Relaxed crystal structures

LuCoH3 (Cmcm), relaxed in r2SCAN:
{"group": "Cmcm", "cell": {"a": 3.604, "b": 10.802, "c": 4.428}, "sites": [["Lu", "4c", 0, 0.1301, 0.25], ["Co", "4c", 0, 0.4186, 0.25], ["H", "4c", 0, 0.9222, 0.25], ["H", "8f", 0, 0.3149, 0.0012]]}

ReCoSi3 (Pbcn), relaxed in r2SCAN:
{"group": "Pbcn", "cell": {"a": 10.671, "b": 8.828, "c": 5.568}, "sites": [["Re", "8d", 0.2472, 0.1878, 0.2452], ["Co", "4c", 0, 0.5892, 0.25], ["Co", "4c", 0, 0.0466, 0.25], ["Si", "8d", 0.431, 0.2922, 0.4558], ["Si", "8d", 0.3275, 0.4361, 0.0969], ["Si", "8d", 0.1422, 0.4246, 0.3995]]}

CoRhSe3 (Pna21), relaxed in r2SCAN:
{"group": "Pna2_1", "cell": {"a": 6.317, "b": 6.199, "c": 8.789}, "sites": [["Rh", "4a", 0.0357, 0.0015, 0.1064], ["Co", "4a", 0.4665, 0.0028, 0.8949], ["Se", "4a", 0.4059, 0.131, 0.1543], ["Se", "4a", 0.113, 0.1502, 0.8493], ["Se", "4a", 0.2469, 0.702, 0.9918]]}

Re3CoOs (Amm2), relaxed in r2SCAN:
{"group": "Amm2", "cell": {"a": 4.296, "b": 13.637, "c": 4.686}, "sites": [["Re", "2a", 0, 0, 0], ["Re", "4d", 0, 0.1992, -0.0112], ["Co", "4d", 0, 0.4032, -0.0108], ["Re", "2b", 0.5, 0, 0.3325], ["Re", "4e", 0.5, 0.1965, 0.333], ["Os", "4e", 0.5, 0.4005, 0.3196]]}

WRe3Co (Amm2), relaxed in r2SCAN:
{"group": "Amm2", "cell": {"a": 4.38, "b": 13.558, "c": 4.775}, "sites": [["Re", "2a", 0, 0, 0], ["Re", "4d", 0, 0.1997, 0.9855], ["Co", "4d", 0, 0.4023, 0.9754], ["Re", "2b", 0.5, 0, 0.31], ["Re", "4e", 0.5, 0.1982, 0.3113], ["W", "4e", 0.5, 0.3992, 0.2982]]}

WRe3Ir (Amm2), no spin, relaxed in r2SCAN:
{"group": "Amm2", "cell": {"a": 4.439, "b": 13.841, "c": 4.815}, "sites": [["Re", "2a", 0, 0, 0], ["Re", "4d", 0, 0.2021, 0.9947], ["Ir", "4d", 0, 0.4005, 0.9891], ["Re", "2b", 0.5, 0, 0.3219], ["Re", "4e", 0.5, 0.2013, 0.3236], ["W", "4e", 0.5, 0.3995, 0.3222]]}

CoRuSi3 (P-4c2), relaxed in r2SCAN:
{"group": "P-4c2", "cell": {"a": 5.478, "c": 8.633}, "sites": [["Co", "2b", 0.5, 0.5, 0.25], ["Co", "2c", 0, 0, 0], ["Ru", "4i", 0, 0.5, 0.1298], ["Si", "4f", 0.1616, 0.1616, 0.75], ["Si", "8j", 0.3499, 0.2018, 0.0993]]}

Re3CoOs (Cmcm), relaxed in r2SCAN:
{"group": "Cmcm", "cell": {"a": 2.728, "b": 23.292, "c": 4.334}, "sites": [["Co", "4c", 0, 0.4672, 0.25], ["Os", "4c", 0, 0.6645, 0.25], ["Re", "4c", 0, 0.0613, 0.25], ["Re", "4c", 0, 0.2667, 0.25], ["Re", "4c", 0, 0.8716, 0.25]]}

Re3CoOs (Ama2), relaxed in r2SCAN:
{"group": "Ama2", "cell": {"a": 4.32, "b": 4.681, "c": 13.567}, "sites": [["Co", "4b", 0.25, 0.3413, 0], ["Os", "4b", 0.25, 0.3297, 0.1959], ["Re", "4b", 0.25, 0.3307, 0.4036], ["Re", "4b", 0.25, 0.3324, 0.5959], ["Re", "4b", 0.25, 0.3264, 0.8012]]}

Re3CoOs (Pmma), relaxed in r2SCAN:
{"group": "Pmma", "cell": {"a": 4.325, "b": 13.574, "c": 4.685}, "sites": [["Re", "2e", 0.25, 0, 0.3331], ["Co", "4k", 0.25, 0.0936, 0.8405], ["Re", "4k", 0.25, 0.1919, 0.3302], ["Re", "4k", 0.25, 0.2949, 0.8277], ["Os", "4k", 0.25, 0.3983, 0.3299], ["Re", "2f", 0.25, 0.5, 0.8317]]}

Re3CoIr (Cmcm), relaxed in r2SCAN:
{"group": "Cmcm", "cell": {"a": 2.703, "b": 23.391, "c": 4.347}, "sites": [["Co", "4c", 0, 0.4679, 0.25], ["Ir", "4c", 0, 0.6633, 0.25], ["Re", "4c", 0, 0.0614, 0.25], ["Re", "4c", 0, 0.2677, 0.25], ["Re", "4c", 0, 0.8721, 0.25]]}

Re3CoOs (P21/m), relaxed in r2SCAN:
{"group": "P2_1/m", "cell": {"a": 4.67, "b": 4.324, "c": 7.161, "beta": 108.82}, "sites": [["Co", "2e", 0.2277, 0.25, 0.7978], ["Re", "2e", 0.4366, 0.25, 0.1943], ["Os", "2e", 0.6352, 0.25, 0.6045], ["Re", "2e", 0.8281, 0.25, -0.0023], ["Re", "2e", 0.0307, 0.25, 0.401]]}

Re3CoOs (Pmma), relaxed in r2SCAN:
{"group": "Pmma", "cell": {"a": 4.329, "b": 5.437, "c": 23.281}, "sites": [["Co", "2e", 0.25, 0, 0.9673], ["Co", "2f", 0.25, 0.5, 0.9672], ["Re", "4k", 0.25, 0.2502, 0.0614], ["Os", "2e", 0.25, 0, 0.1638], ["Os", "2f", 0.25, 0.5, 0.1638], ["Re", "4k", 0.25, 0.2492, 0.2669], ["Co", "2e", 0.25, 0, 0.3667], ["Re", "2f", 0.25, 0.5, 0.3672], ["Re", "4k", 0.25, 0.2499, 0.4666], ["Re", "2e", 0.25, 0, 0.5661], ["Co", "2f", 0.25, 0.5, 0.5658], ["Re", "4k", 0.25, 0.2513, 0.6652], ["Os", "2e", 0.25, 0, 0.768], ["Os", "2f", 0.25, 0.5, 0.7678], ["Re", "4k", 0.25, 0.2499, 0.8709]]}

Re3CoOs (P21/m), relaxed in r2SCANh:
{"group": "P2_1/m", "cell": {"a": 4.697, "b": 4.315, "c": 7.154, "beta": 109.07}, "sites": [["Co", "2e", 0.2259, 0.25, 0.7966], ["Re", "2e", 0.4357, 0.25, 0.1945], ["Os", "2e", 0.6352, 0.25, 0.6024], ["Re", "2e", 0.8271, 0.25, 1.001], ["Re", "2e", 0.031, 0.25, 0.4017]]}
